Relaxed point defects in LiRb7Hf22Te48 (P1)

Each is one defect in a periodic cell, named by the atoms that it adds and removes. Nearby atoms may have rearranged, and its site needn't be the most stable one. Unless it was free, the lattice is the bulk crystal's, which may come from another functional.

One interstitial Cu atom (CuHf22LiRb7Te48), relaxed in r2SCAN+rVV10 with the lattice free:
79
Lattice="13.9927 0.0117 -0.0111 -6.9862 12.1856 -0.013 -4.6684 12.1641 15.5587" pbc="T T T"
Te 5.819 2.042 1.642
Te 2.349 4.041 1.604
Te 9.306 4.077 1.626
Te -1.159 6.07 1.597
Te 5.839 6.074 1.641
Te 2.343 8.126 1.604
Te 9.304 8.125 1.579
Te 5.754 10.03 1.57
Te -1.149 10.166 1.58
Te 2.355 12.215 1.583
Te 12.821 2.073 1.674
Te -4.64 12.175 1.681
Hf 0.002 8.116 3.236
Hf -3.524 10.158 3.23
Hf 3.57 14.241 3.239
Hf 0.057 3.998 3.319
Hf 6.98 4.059 3.321
Hf 3.486 6.097 3.271
Hf 10.524 6.114 3.251
Hf 7.013 8.176 3.314
Hf 3.503 10.241 3.302
Hf 0.001 12.195 3.256
Hf -3.569 14.181 3.317
Cu 6.271 10.936 3.877
Te 11.694 4.082 5.009
Te 8.203 6.074 5.026
Te 1.191 6.17 5
Te -2.307 8.079 4.986
Te 4.624 8.144 5.013
Te 1.081 10.155 4.985
Te -2.348 12.137 5.004
Te 1.167 14.188 5.02
Te 4.658 4.097 5.051
Te 8.258 9.999 5.136
Te 4.504 12.232 5.143
Te -5.754 14.329 5.099
Rb 2.523 16.171 7.745
Rb 5.834 6.329 7.759
Rb 3.202 10.082 7.807
Rb 7.063 12.2 7.755
Rb -1.314 14.04 7.764
Rb -6.856 16.514 7.804
Rb -3.286 9.945 7.851
Te 8.095 9.963 10.399
Te 4.64 12.175 10.478
Te 1.179 14.165 10.499
Te -5.822 14.27 10.48
Te -2.342 16.237 10.482
Te 4.688 16.25 10.534
Te 1.17 18.211 10.499
Te -9.279 20.217 10.543
Te -2.384 20.274 10.543
Te 1.109 10.121 10.576
Te -2.341 12.14 10.558
Te -5.816 18.332 10.57
Hf 5.925 10.172 12.187
Hf -1.255 14.138 12.231
Hf 5.939 14.154 12.2
Hf -4.682 16.168 12.23
Hf 2.337 16.197 12.247
Hf 2.343 20.353 12.198
Hf -1.273 10.17 12.278
Hf 2.303 12.14 12.261
Hf -8.13 18.241 12.314
Hf -1.161 18.25 12.252
Hf -4.682 20.311 12.313
Te -0.03 12.174 13.945
Te 6.95 12.154 13.852
Te 3.504 14.178 13.882
Te -3.457 14.302 13.912
Te 0.004 16.224 13.893
Te 3.485 18.236 13.898
Te -3.479 18.263 13.92
Te 0.007 20.295 13.891
Te -10.499 22.223 13.907
Te -3.464 22.348 13.901
Te -6.987 16.178 13.951
Te -7.008 20.284 13.967
Li -4.653 12.193 15.488
